Relaxed structures: Pnma NiGe(011) on Pnma NiSi(011)

1 cell of NiGe(011) on 1 of NiSi(011), with [100] along [100]; the film is strained by −3.4% and −3.9% in the plane and +4.8% along its normal. The learned potential PET-MAD placed the film on the substrate, for up to three pairs of terminations. DFT then relaxed up to 6 Å on each side of the interface, with the rest of the substrate held and the rest of the film rigid, and the same atoms of each slab alone.

The slab of Pnma NiSi(011) alone (20 Ni and 20 Si atoms), relaxed in r2SCAN+rVV10:
40
Lattice="5.109 0 0 0 6.486 0 0 0 25.92" pbc="T T F"
Si 0.875 1.439 6.52
Si 1.681 4.678 6.511
Ni 2.554 0.145 7.243
Ni 5.108 3.39 7.242
Ni 2.486 2.756 7.489
Ni 0.07 5.998 7.482
Si 4.177 1.446 8.165
Si 3.487 4.692 8.162
Si 0.937 2.918 9.227
Si 1.618 6.159 9.226
Ni 2.607 1.607 9.96
Ni 5.057 4.851 9.96
Ni 0.027 1.036 10.287
Ni 2.529 4.28 10.29
Si 4.188 2.966 11.072
Si 3.477 6.21 11.07
Si 1.64 1.331 12.013
Si 0.914 4.574 12.013
Ni 5.068 0.033 12.789
Ni 2.595 3.276 12.789
Ni 0.041 2.69 13.139
Ni 2.513 5.933 13.139
Si 3.469 1.392 13.916
Si 4.195 4.635 13.916
Si 1.634 2.998 14.882
Si 0.921 6.241 14.882
Ni 5.078 1.685 15.662
Ni 2.585 4.928 15.662
Ni 2.508 1.118 15.986
Ni 0.047 4.361 15.986
Si 3.502 3.045 16.752
Si 4.162 6.288 16.752
Si 0.926 1.282 17.797
Si 1.629 4.525 17.797
Ni 5.043 3.216 18.49
Ni 2.62 6.459 18.49
Ni 2.559 2.579 18.718
Ni 5.105 5.822 18.718
Si 4.233 1.279 19.512
Si 3.431 4.521 19.512
